Relaxed structures from a DFT study of these cases:
- a Se vacancy with added 2 F near the interface of amorphous HfO2 on monolayer WSe2
- a Se vacancy near the interface of amorphous HfO2 on monolayer WSe2

They can include metastable forms and reference structures, such as a clean host or a free molecule. Learned potentials proposed many of the starting structures, and made any amorphous part.

A periodic cell (F2H8Hf50O104Se31W16, charge -4), relaxed in r2SCAN+rVV10:
211
Lattice="13.1978 0 0 0 11.4296 0 0 0 20.1295" pbc="T T T"
Se 6.987 9.264 1.335
Se 5.233 0.704 1.439
Se 6.925 3.581 1.396
Se 1.913 0.629 1.527
Se 8.497 0.662 1.543
Se 11.866 0.687 1.536
Se 3.563 3.472 1.494
Se 10.267 3.524 1.498
Se 5.171 6.424 1.529
Se 8.577 6.44 1.478
Se 11.883 6.374 1.536
Se 3.496 9.169 1.466
Se 10.222 9.273 1.544
Se 0.315 3.504 1.576
Se 1.915 6.35 1.575
Se 0.282 9.236 1.551
W 3.646 11.026 3.046
W 5.314 2.694 3.107
W 8.543 2.673 3.119
W 6.91 5.447 3.091
W 5.326 8.468 3.101
W 6.728 10.955 3.103
W 1.992 2.528 3.22
W 11.848 2.559 3.221
W 3.546 5.332 3.185
W 0.282 5.414 3.238
W 10.228 5.43 3.163
W 1.917 8.257 3.212
W 11.847 8.268 3.214
W 8.476 8.369 3.154
W 0.283 11.139 3.221
W 10.224 11.181 3.182
F 5.667 1.118 4.368
Se 8.426 0.674 4.711
Se 5.241 6.465 4.702
Se 2.099 0.578 4.815
Se 10.173 3.54 4.843
Se 6.938 3.614 4.781
Se 8.525 6.422 4.767
Se 3.658 9.265 4.843
Se 10.158 9.271 4.842
Se 11.838 0.671 4.904
Se 3.647 3.445 4.873
Se 0.313 3.491 4.886
Se 1.954 6.361 4.872
Se 11.818 6.373 4.894
Se 0.293 9.232 4.886
Se 6.876 9.275 4.964
F 6.15 0.347 6.597
H 3.059 5.901 6.906
H 5.921 6.61 6.979
O 5.493 3.387 7.306
H 8.504 7.14 7.259
H 0.416 0.319 7.467
O 3.561 6.086 7.716
O 0.157 10.854 7.742
O 0.989 2.065 7.769
O 10.988 2.532 7.827
O 6.192 6.305 7.864
Hf 6.008 1.605 8.024
O 8.45 7.744 8.016
O 2.841 9.373 8.21
O 4.032 0.923 8.326
O 13.119 5.019 8.529
O 8.032 1.359 8.573
Hf 12.731 3.128 8.6
O 1.067 7.661 8.552
Hf 5.067 4.672 8.71
O 11.97 8.64 8.934
Hf 2.438 1.885 9.082
O 3.223 3.775 9.143
O 10.719 6.383 9.066
Hf 3.021 7.499 9.087
Hf 0.701 9.647 9.119
Hf 10.052 8.25 9.335
O 5.04 8.52 9.342
Hf 4.07 10.485 9.332
O 6.009 11.225 9.265
Hf 9.97 2.03 9.359
Hf 6.854 7.504 9.452
O 8.813 3.752 9.646
Hf 12.777 6.678 9.572
O 9.937 11.243 9.738
O 5.846 2.983 9.772
O 2.116 11.388 9.821
O 8.164 9.211 9.895
Hf 7.854 11.249 9.958
O 11.886 1.345 10.177
O 0.902 2.946 10.223
O 6.529 5.571 10.179
O 4.073 6.011 10.232
O 11.33 3.63 10.352
Hf 9.959 5.178 10.641
O 1.647 6.231 10.611
O 2.301 9.028 10.627
O 8.863 7.036 10.774
O 13.108 10.561 10.944
Hf 7.324 3.285 11.03
Hf 2.435 4.376 10.975
O 3.208 2.075 11.139
O 8.413 1.436 11.189
O 13.161 8.024 11.203
O 10.545 8.999 11.247
Hf 11.235 11.137 11.302
O 11.628 6.057 11.427
O 4.245 10.732 11.424
O 6.427 7.861 11.598
Hf 12.703 2.667 11.773
O 7.093 10.486 11.76
Hf 5.279 6.073 11.882
Hf 1.757 10.978 11.86
Hf 1.768 7.733 12.133
Hf 8.488 8.752 12.094
O 8.931 4.324 12.171
O 6.31 1.92 12.38
O 0.946 4.221 12.38
O 3.833 4.645 12.381
Hf 4.407 1.281 12.458
O 6.413 4.472 12.497
O 3.859 7.792 12.484
O 11.248 1.314 12.605
Hf 5.323 9.37 12.633
O 0.775 1.223 12.656
Hf 11.747 7.657 12.669
O 9.395 10.653 12.919
Hf 7.663 0.521 13.182
O 1.415 9.473 13.171
O 11.826 3.728 13.313
O 2.971 0.165 13.407
O 9.793 8.056 13.538
O 0.478 7.078 13.589
O 7.212 8.927 13.746
O 11.983 9.489 13.745
O 5.617 11.285 13.663
O 8.607 2.241 13.868
Hf 7.875 4.219 13.946
O 3.695 2.474 14.008
Hf 0.082 5.041 14.111
O 8.013 6.222 14.126
O 5.272 6.296 14.063
Hf 10.592 2.406 14.207
O 11.478 6.197 14.17
Hf 4.277 4.36 14.427
Hf 1.87 1.518 14.482
O 2.677 5.605 14.536
O 4.854 8.994 14.637
O 0.677 3.1 14.816
Hf 10.282 9.978 14.793
O 10.579 0.571 15.083
O 6.231 3.857 15.059
Hf 6.674 7.541 15.126
Hf 0.382 9.333 15.13
O 7.688 0.019 15.168
O 9.634 4.27 15.152
Hf 9.787 6.485 15.181
Hf 3.542 7.292 15.222
O 1.178 11.252 15.452
Hf 5.616 10.745 15.619
O 2.222 8.682 15.743
O 10.172 8.316 16.003
O 11.494 2.616 16.084
O 13.187 5.14 16.119
O 11.957 10.148 16.206
O 5.208 7.092 16.407
O 2.267 2.092 16.483
O 4.198 3.996 16.528
O 7.966 6.813 16.481
O 13.152 7.834 16.6
O 6.677 9.359 16.615
O 6.031 1.161 16.71
O 3.986 11.099 16.814
O 8.097 2.892 16.881
Hf 0.233 3.203 16.893
O 9.565 10.675 16.948
Hf 11.41 0.579 17.042
Hf 8.232 0.81 17.028
O 2.959 6.538 17.008
Hf 6.158 3.393 17.067
O 10.253 5.84 17.101
Hf 10.096 3.744 17.249
Hf 1.933 0.133 17.409
O 0.061 1.177 17.59
Hf 12.415 6.153 17.809
Hf 1.726 7.973 17.781
O 9.952 1.675 17.909
Hf 10.627 9.007 17.872
O 6.432 5.128 18.047
Hf 3.177 3.131 18.11
O 11.908 4.116 18.128
Hf 4.711 6.445 18.224
O 1.374 9.91 18.223
O 1.378 3.761 18.376
Hf 8.108 6.417 18.382
Hf 5.039 0.544 18.518
O 7.278 0.048 18.592
O 8.816 8.392 18.607
Hf 6.994 9.428 18.646
O 5.186 2.627 18.667
O 3.077 1.143 18.785
O 0.825 6.591 18.825
O 11.415 7.549 18.809
O 3.62 8.074 18.833
O 11.453 10.698 18.762
O 8.998 4.577 18.902
O 6.418 7.478 18.886
O 3.56 4.99 19.113
H 4.098 8.913 19.098
O 5.161 10.073 19.094
H 2.651 5.315 19.279
H 12.247 10.655 19.312
H 8.543 4.004 19.538

A periodic cell (F2H8Hf50O104Se31W16, charge -4), relaxed in r2SCAN+rVV10:
211
Lattice="13.1978 0 0 0 11.4296 0 0 0 20.1295" pbc="T T T"
Se 7.003 3.497 1.198
Se 7.031 9.229 1.305
Se 5.295 0.696 1.429
Se 8.594 0.619 1.486
Se 3.593 3.389 1.507
Se 0.339 3.462 1.537
Se 10.281 3.46 1.501
Se 11.904 6.313 1.533
Se 5.247 6.391 1.548
Se 8.537 6.372 1.532
Se 10.258 9.192 1.533
Se 1.951 0.553 1.558
Se 11.916 0.609 1.55
Se 1.981 6.309 1.586
Se 0.325 9.171 1.558
Se 3.581 9.195 1.55
W 8.479 2.624 3.091
W 5.507 2.735 3.063
W 6.895 5.135 3.103
W 5.438 8.482 3.135
W 6.889 10.916 3.057
W 1.945 2.442 3.209
W 11.901 2.503 3.207
W 3.613 5.284 3.182
W 0.319 5.353 3.224
W 10.251 5.366 3.156
W 1.956 8.218 3.237
W 11.887 8.203 3.217
W 8.475 8.384 3.167
W 0.329 11.059 3.249
W 3.651 11.089 3.153
W 10.253 11.099 3.175
F 5.264 0.77 4.16
Se 8.487 0.63 4.705
Se 8.501 6.341 4.725
Se 5.326 6.403 4.698
Se 3.704 3.341 4.809
Se 10.181 3.463 4.805
Se 2.046 0.563 4.884
Se 11.854 0.614 4.888
Se 0.329 3.453 4.895
Se 2.007 6.281 4.859
Se 11.841 6.299 4.883
Se 0.32 9.155 4.914
Se 3.694 9.2 4.855
Se 10.199 9.199 4.852
Se 7.004 3.44 4.954
Se 6.933 9.293 4.985
F 6.124 0.596 6.433
H 3.052 5.921 6.914
H 5.928 6.587 6.968
O 5.405 3.426 7.322
H 8.495 7.134 7.259
H 0.393 0.346 7.496
O 3.541 6.112 7.732
O 0.138 10.87 7.743
O 0.968 2.074 7.781
O 10.972 2.551 7.828
O 6.176 6.314 7.873
Hf 5.986 1.655 8.014
O 8.434 7.748 8.008
O 2.821 9.395 8.217
O 4.022 0.947 8.335
O 13.105 5.035 8.537
O 8.011 1.385 8.562
Hf 12.711 3.146 8.609
O 1.05 7.681 8.559
Hf 5.033 4.705 8.73
O 11.953 8.656 8.934
Hf 2.422 1.905 9.092
O 10.704 6.398 9.066
Hf 3.002 7.52 9.101
Hf 0.681 9.665 9.123
O 3.191 3.8 9.16
O 6.014 11.198 9.156
Hf 10.034 8.264 9.327
O 5.018 8.53 9.347
Hf 4.064 10.5 9.325
Hf 9.944 2.049 9.354
Hf 6.838 7.516 9.451
O 8.794 3.773 9.646
Hf 12.76 6.695 9.578
O 9.909 11.257 9.728
O 5.833 3.005 9.771
O 2.1 11.407 9.825
O 8.146 9.223 9.885
Hf 7.83 11.261 9.937
O 11.856 1.36 10.177
O 0.88 2.959 10.233
O 6.505 5.592 10.193
O 4.047 6.032 10.25
O 11.312 3.647 10.356
Hf 9.941 5.196 10.643
O 1.623 6.252 10.621
O 2.281 9.049 10.638
O 8.842 7.052 10.768
O 13.082 10.581 10.946
Hf 7.308 3.304 11.033
Hf 2.412 4.396 10.988
O 3.188 2.095 11.146
O 8.392 1.452 11.177
O 13.142 8.045 11.209
O 10.524 9.015 11.24
Hf 11.205 11.153 11.298
O 11.611 6.075 11.427
O 4.254 10.759 11.409
O 6.409 7.879 11.598
O 7.072 10.506 11.742
Hf 12.68 2.682 11.779
Hf 5.26 6.09 11.895
Hf 1.728 10.997 11.86
Hf 1.749 7.753 12.143
Hf 8.468 8.767 12.087
O 8.911 4.346 12.172
O 6.29 1.933 12.371
O 0.922 4.239 12.388
O 3.812 4.663 12.394
Hf 4.388 1.297 12.46
O 6.391 4.484 12.504
O 3.842 7.812 12.488
O 11.226 1.327 12.608
Hf 5.306 9.384 12.632
O 0.755 1.239 12.663
Hf 11.727 7.676 12.671
O 9.376 10.668 12.91
Hf 7.647 0.536 13.171
O 1.391 9.493 13.175
O 11.811 3.74 13.323
O 2.953 0.175 13.402
O 9.771 8.068 13.529
O 0.46 7.101 13.602
O 7.191 8.941 13.741
O 11.959 9.504 13.749
O 5.602 11.301 13.659
O 8.586 2.256 13.856
O 3.679 2.484 14.015
Hf 7.854 4.234 13.951
Hf 0.067 5.058 14.119
O 7.994 6.236 14.13
O 5.253 6.312 14.076
Hf 10.57 2.42 14.209
O 11.463 6.21 14.166
Hf 4.257 4.372 14.438
Hf 1.855 1.527 14.487
O 2.661 5.623 14.551
O 4.835 9.01 14.64
O 0.672 3.116 14.82
Hf 10.254 9.995 14.793
O 10.548 0.587 15.09
O 6.213 3.872 15.065
O 9.617 4.277 15.146
Hf 6.663 7.556 15.136
Hf 0.361 9.339 15.133
O 7.681 0.028 15.156
Hf 9.773 6.495 15.178
Hf 3.53 7.307 15.238
O 1.16 11.259 15.455
Hf 5.607 10.758 15.611
O 2.199 8.689 15.754
O 10.151 8.329 15.994
O 11.487 2.625 16.08
O 13.177 5.153 16.127
O 11.936 10.161 16.206
O 5.198 7.114 16.424
O 2.251 2.097 16.49
O 4.182 4 16.536
O 7.956 6.812 16.489
O 13.124 7.854 16.621
O 6.68 9.368 16.595
O 6.023 1.163 16.703
O 3.973 11.111 16.808
O 8.084 2.904 16.875
Hf 0.225 3.212 16.896
O 9.546 10.678 16.95
Hf 11.395 0.591 17.044
Hf 8.222 0.822 17.019
O 2.952 6.556 17.029
Hf 6.146 3.407 17.076
O 10.274 5.847 17.077
Hf 10.087 3.758 17.244
Hf 1.917 0.14 17.412
O 0.046 1.186 17.597
Hf 12.401 6.153 17.824
Hf 1.709 7.984 17.799
O 9.937 1.686 17.905
Hf 10.634 9.007 17.861
Hf 3.166 3.136 18.122
O 11.899 4.116 18.134
O 6.415 5.142 18.052
Hf 4.699 6.463 18.246
O 1.368 9.922 18.24
O 1.369 3.777 18.376
Hf 8.094 6.429 18.397
Hf 5.026 0.54 18.508
O 7.268 0.061 18.588
O 8.815 8.398 18.597
Hf 7.002 9.441 18.618
O 5.173 2.62 18.66
O 3.062 1.142 18.794
O 0.808 6.607 18.844
O 11.39 7.544 18.82
O 11.426 10.707 18.76
O 9.005 4.599 18.885
O 6.411 7.498 18.89
O 3.592 8.075 18.883
O 3.568 4.987 19.126
H 4.076 8.914 19.132
O 5.163 10.067 19.07
H 2.667 5.31 19.325
H 12.186 10.695 19.357
H 8.543 4.034 19.531

A periodic cell (F2H8Hf50O104Se31W16, charge -4), relaxed in r2SCAN+rVV10:
211
Lattice="13.1978 0 0 0 11.4296 0 0 0 20.1295" pbc="T T T"
Se 7.025 3.482 1.184
Se 7.064 9.214 1.283
Se 5.318 0.679 1.411
Se 1.969 0.536 1.54
Se 8.616 0.606 1.473
Se 11.93 0.594 1.53
Se 0.355 3.446 1.524
Se 3.612 3.371 1.487
Se 10.299 3.444 1.494
Se 11.925 6.293 1.53
Se 5.268 6.38 1.526
Se 8.56 6.355 1.523
Se 0.342 9.153 1.545
Se 3.603 9.183 1.532
Se 10.28 9.179 1.521
Se 1.999 6.293 1.572
W 5.525 2.72 3.046
W 6.91 10.9 3.038
W 8.495 2.608 3.082
W 6.914 5.12 3.089
W 5.462 8.471 3.115
W 3.671 11.075 3.136
W 1.964 2.425 3.191
W 11.919 2.484 3.195
W 0.341 5.334 3.216
W 3.635 5.268 3.162
W 10.271 5.349 3.151
W 1.978 8.203 3.221
W 11.906 8.187 3.207
W 8.498 8.368 3.154
W 0.345 11.046 3.231
W 10.274 11.084 3.163
F 5.281 0.76 4.143
Se 8.503 0.613 4.693
Se 8.518 6.325 4.714
Se 5.344 6.391 4.678
Se 3.722 3.326 4.789
Se 10.2 3.444 4.797
Se 2.032 6.266 4.842
Se 3.716 9.186 4.836
Se 10.219 9.184 4.841
Se 2.064 0.547 4.866
Se 11.874 0.596 4.876
Se 0.351 3.433 4.881
Se 7.016 3.425 4.943
Se 11.864 6.283 4.875
Se 0.343 9.142 4.899
Se 6.953 9.279 4.968
F 6.117 0.582 6.425
H 3.036 5.927 6.906
H 5.917 6.557 6.957
H 8.476 7.118 7.242
O 5.384 3.41 7.319
H 0.366 0.349 7.496
O 3.515 6.103 7.734
O 0.949 2.084 7.792
O 0.114 10.876 7.752
O 10.982 2.512 7.854
O 6.155 6.289 7.866
Hf 5.973 1.639 8.007
O 8.409 7.732 7.991
O 2.799 9.391 8.219
O 4.005 0.939 8.335
O 13.096 5.05 8.529
O 8.001 1.36 8.561
Hf 12.702 3.168 8.624
O 1.03 7.683 8.567
Hf 5.009 4.687 8.728
O 11.932 8.654 8.933
O 10.684 6.398 9.05
Hf 2.405 1.898 9.095
Hf 2.983 7.515 9.101
Hf 0.659 9.667 9.128
O 5.998 11.184 9.148
O 3.164 3.793 9.172
Hf 10.007 8.264 9.309
O 4.995 8.519 9.335
Hf 4.05 10.49 9.323
Hf 9.932 2.017 9.37
Hf 6.817 7.493 9.439
O 8.783 3.746 9.636
Hf 12.733 6.703 9.579
O 9.895 11.215 9.749
O 5.816 2.987 9.763
O 2.079 11.401 9.824
O 8.113 9.203 9.869
Hf 7.816 11.239 9.931
O 6.482 5.565 10.19
O 4.028 6.027 10.246
O 11.78 1.342 10.284
O 0.848 2.938 10.252
O 11.309 3.649 10.357
Hf 9.92 5.187 10.618
O 1.604 6.252 10.632
O 2.257 9.051 10.645
O 8.801 7.033 10.738
Hf 7.291 3.287 11.023
Hf 2.377 4.392 10.999
O 13.059 10.581 10.958
O 3.166 2.075 11.149
O 8.394 1.435 11.173
O 13.117 8.042 11.213
O 10.49 8.982 11.229
O 11.576 6.076 11.416
O 4.248 10.746 11.406
Hf 11.17 11.11 11.362
O 6.379 7.86 11.584
O 7.063 10.486 11.738
Hf 12.647 2.662 11.814
Hf 5.235 6.073 11.89
Hf 1.707 11.008 11.854
O 8.883 4.349 12.149
Hf 1.722 7.754 12.144
Hf 8.437 8.73 12.073
O 6.277 1.9 12.337
Hf 4.379 1.276 12.45
O 0.888 4.246 12.396
O 3.776 4.663 12.399
O 6.354 4.452 12.503
O 3.814 7.805 12.483
Hf 5.28 9.362 12.638
O 0.755 1.247 12.678
O 11.249 1.26 12.738
Hf 11.693 7.668 12.669
O 9.372 10.664 12.895
Hf 7.636 0.519 13.154
O 1.356 9.505 13.179
O 2.944 0.162 13.399
O 11.792 3.723 13.353
O 9.737 8.033 13.5
O 0.44 7.111 13.62
O 7.149 8.908 13.724
O 11.896 9.533 13.692
O 5.601 11.287 13.665
O 8.545 2.253 13.83
Hf 7.842 4.233 13.931
O 3.685 2.473 14.006
Hf 0.051 5.059 14.138
O 7.976 6.229 14.107
O 5.231 6.302 14.071
Hf 10.529 2.418 14.249
O 11.452 6.198 14.161
Hf 4.266 4.359 14.441
Hf 1.869 1.53 14.488
O 2.658 5.598 14.584
O 4.792 8.994 14.652
O 0.694 3.134 14.836
Hf 10.2 10.048 14.803
O 6.223 3.874 15.068
O 9.605 4.264 15.132
Hf 6.654 7.531 15.14
Hf 0.323 9.389 15.082
O 7.726 11.339 15.128
Hf 9.758 6.49 15.161
O 10.259 0.66 15.274
Hf 3.503 7.281 15.265
O 1.192 11.245 15.454
Hf 5.629 10.719 15.607
O 2.072 8.599 15.761
O 10.14 8.351 15.934
O 11.51 2.608 16.086
O 11.912 10.294 16.058
O 13.175 5.187 16.157
O 5.192 7.074 16.423
O 2.269 2.086 16.491
O 4.204 3.968 16.53
O 7.968 6.772 16.467
O 6.711 9.314 16.569
O 6.067 1.13 16.651
O 12.903 8.01 16.782
O 3.993 11.08 16.807
Hf 8.297 0.796 16.945
O 8.122 2.875 16.853
Hf 0.25 3.212 16.901
O 10.299 5.83 17.048
Hf 11.401 0.587 17.133
Hf 6.186 3.41 17.077
O 2.946 6.573 17.07
O 9.598 10.612 17.123
Hf 10.098 3.741 17.248
Hf 1.96 0.144 17.415
O 0.076 1.193 17.604
Hf 1.687 8.008 17.82
Hf 10.813 8.91 17.785
Hf 12.384 6.104 17.904
O 9.962 1.694 17.969
Hf 3.208 3.128 18.126
O 6.428 5.14 18.052
O 11.909 4.081 18.162
Hf 4.73 6.495 18.273
O 1.373 9.949 18.28
O 1.409 3.791 18.363
Hf 8.142 6.433 18.389
O 7.316 0.07 18.533
Hf 5.09 0.515 18.483
O 8.896 8.353 18.539
O 5.221 2.599 18.641
Hf 7.132 9.451 18.578
O 11.669 10.577 18.711
O 3.112 1.132 18.785
O 9.026 4.586 18.876
O 0.814 6.623 18.86
O 11.31 7.426 18.906
O 6.466 7.515 18.868
O 3.6 8.129 18.852
O 5.26 10.052 19.037
O 3.622 4.982 19.12
H 4.111 8.955 19.096
H 12.557 10.493 19.094
H 2.719 5.298 19.327
H 8.565 4.025 19.527

A periodic cell (F2H8Hf50O104Se31W16, charge -3, net moment 1 μB), relaxed in r2SCAN+rVV10:
211
Lattice="13.1978 0 0 0 11.4296 0 0 0 20.1295" pbc="T T T"
Se 7.006 9.235 1.333
Se 6.913 3.578 1.415
Se 1.888 0.655 1.502
Se 5.253 0.677 1.454
Se 8.53 0.671 1.509
Se 11.862 0.681 1.538
Se 3.571 3.483 1.5
Se 10.268 3.525 1.496
Se 5.187 6.43 1.547
Se 8.58 6.424 1.496
Se 11.887 6.372 1.541
Se 3.543 9.198 1.5
Se 10.23 9.258 1.538
Se 0.314 3.514 1.568
Se 1.931 6.363 1.577
Se 0.296 9.235 1.552
W 5.298 2.657 3.099
W 8.548 2.661 3.116
W 6.91 5.44 3.115
W 5.373 8.463 3.128
W 6.841 10.938 3.089
W 3.567 11.099 3.068
W 1.983 2.531 3.215
W 11.85 2.562 3.217
W 3.557 5.348 3.196
W 0.293 5.418 3.236
W 10.233 5.422 3.171
W 1.936 8.267 3.221
W 11.857 8.268 3.215
W 8.489 8.358 3.17
W 0.293 11.145 3.221
W 10.213 11.167 3.176
F 5.601 0.959 4.258
Se 8.458 0.674 4.723
Se 5.252 6.461 4.726
Se 10.175 3.529 4.846
Se 6.925 3.57 4.781
Se 8.538 6.405 4.786
Se 3.662 9.284 4.831
Se 10.178 9.264 4.848
Se 2.047 0.614 4.851
Se 11.833 0.666 4.889
Se 3.654 3.439 4.867
Se 0.313 3.497 4.884
Se 1.957 6.364 4.878
Se 11.829 6.372 4.894
Se 0.301 9.235 4.888
Se 6.907 9.274 4.971
F 6.169 0.466 6.525
H 2.995 5.854 6.965
H 5.898 6.625 6.996
O 5.482 3.404 7.302
H 8.507 7.113 7.28
H 0.408 0.339 7.498
O 3.559 6.095 7.715
O 0.154 10.859 7.732
O 0.979 2.072 7.772
O 10.991 2.528 7.831
O 6.184 6.31 7.871
Hf 6.002 1.626 8.034
O 8.445 7.743 8.014
O 2.841 9.377 8.204
O 4.03 0.932 8.323
O 13.118 5.029 8.517
O 8.029 1.365 8.571
Hf 12.725 3.142 8.613
O 1.065 7.668 8.551
Hf 5.059 4.68 8.719
O 11.968 8.644 8.931
Hf 2.432 1.89 9.086
O 3.213 3.782 9.142
O 10.716 6.389 9.062
Hf 3.017 7.507 9.098
Hf 0.694 9.654 9.118
O 6.016 11.204 9.213
Hf 10.048 8.255 9.335
O 5.032 8.519 9.346
Hf 4.071 10.488 9.325
Hf 9.965 2.029 9.364
Hf 6.852 7.505 9.459
O 8.812 3.754 9.642
Hf 12.773 6.685 9.572
O 9.931 11.236 9.74
O 5.841 2.988 9.77
O 2.111 11.391 9.816
O 8.159 9.21 9.89
Hf 7.851 11.247 9.949
O 11.863 1.347 10.206
O 0.893 2.947 10.23
O 6.524 5.57 10.182
O 4.067 6.011 10.236
O 11.332 3.639 10.353
Hf 9.955 5.183 10.639
O 1.641 6.238 10.611
O 2.296 9.032 10.627
O 8.854 7.037 10.77
O 13.102 10.567 10.944
Hf 7.325 3.288 11.028
Hf 2.426 4.381 10.979
O 3.201 2.078 11.137
O 8.417 1.438 11.184
O 13.155 8.029 11.205
O 10.539 8.994 11.245
Hf 11.224 11.132 11.318
O 11.623 6.062 11.425
O 4.249 10.742 11.413
O 6.421 7.862 11.598
O 7.088 10.489 11.749
Hf 12.693 2.669 11.786
Hf 5.272 6.072 11.884
Hf 1.751 10.988 11.855
Hf 1.759 7.739 12.136
Hf 8.481 8.752 12.09
O 8.925 4.326 12.167
O 6.308 1.917 12.364
O 0.937 4.232 12.384
O 3.824 4.647 12.385
Hf 4.404 1.287 12.454
O 6.405 4.468 12.498
O 3.851 7.795 12.481
O 11.258 1.299 12.645
Hf 5.314 9.373 12.623
O 0.777 1.231 12.66
Hf 11.737 7.661 12.668
O 9.394 10.656 12.909
Hf 7.663 0.523 13.172
O 1.409 9.483 13.17
O 11.823 3.727 13.329
O 2.971 0.166 13.403
O 9.784 8.058 13.536
O 0.471 7.1 13.608
O 7.201 8.933 13.74
O 11.966 9.508 13.726
O 5.618 11.29 13.653
O 8.594 2.246 13.861
Hf 7.869 4.221 13.941
O 3.694 2.475 14.009
Hf 0.08 5.048 14.118
O 8.01 6.224 14.113
O 5.263 6.296 14.062
Hf 10.579 2.408 14.22
O 11.474 6.199 14.17
Hf 4.271 4.362 14.429
Hf 1.872 1.519 14.48
O 2.67 5.609 14.543
O 4.842 8.997 14.63
O 0.688 3.111 14.825
Hf 10.271 9.987 14.79
O 10.483 0.589 15.138
O 6.229 3.862 15.06
Hf 6.667 7.537 15.108
Hf 0.372 9.338 15.113
O 9.631 4.269 15.154
Hf 9.781 6.484 15.175
Hf 3.532 7.297 15.223
O 7.699 11.423 15.16
O 1.181 11.247 15.451
Hf 5.622 10.741 15.599
O 2.198 8.677 15.755
O 10.176 8.319 15.991
O 11.5 2.611 16.091
O 13.182 5.15 16.13
O 11.947 10.175 16.171
O 5.204 7.1 16.401
O 2.271 2.086 16.486
O 4.2 3.995 16.532
O 7.96 6.818 16.464
O 13.111 7.869 16.641
O 6.682 9.351 16.598
O 6.038 1.155 16.688
O 3.993 11.091 16.81
O 8.104 2.887 16.882
Hf 0.237 3.206 16.895
Hf 8.247 0.804 17.01
O 2.957 6.549 17.017
O 9.566 10.656 17.018
Hf 11.406 0.578 17.065
Hf 6.164 3.388 17.063
O 10.232 5.842 17.108
Hf 10.098 3.741 17.252
Hf 1.932 0.131 17.407
O 0.066 1.177 17.594
Hf 12.411 6.151 17.829
Hf 1.721 7.983 17.79
O 9.956 1.676 17.932
Hf 10.664 8.985 17.854
O 6.437 5.125 18.042
Hf 3.185 3.123 18.105
O 11.908 4.117 18.138
Hf 4.717 6.45 18.214
O 1.376 9.92 18.258
O 1.387 3.758 18.381
Hf 8.125 6.413 18.357
Hf 5.045 0.525 18.485
O 7.278 0.05 18.579
O 8.835 8.38 18.602
Hf 7.023 9.423 18.603
O 5.195 2.609 18.664
O 3.084 1.132 18.787
O 0.826 6.596 18.837
O 11.391 7.519 18.844
O 11.537 10.656 18.756
O 8.997 4.571 18.91
O 6.431 7.479 18.879
O 3.619 8.069 18.859
O 3.574 4.988 19.116
H 4.11 8.907 19.104
O 5.189 10.064 19.093
H 12.406 10.563 19.173
H 2.66 5.311 19.252
H 8.512 3.99 19.515
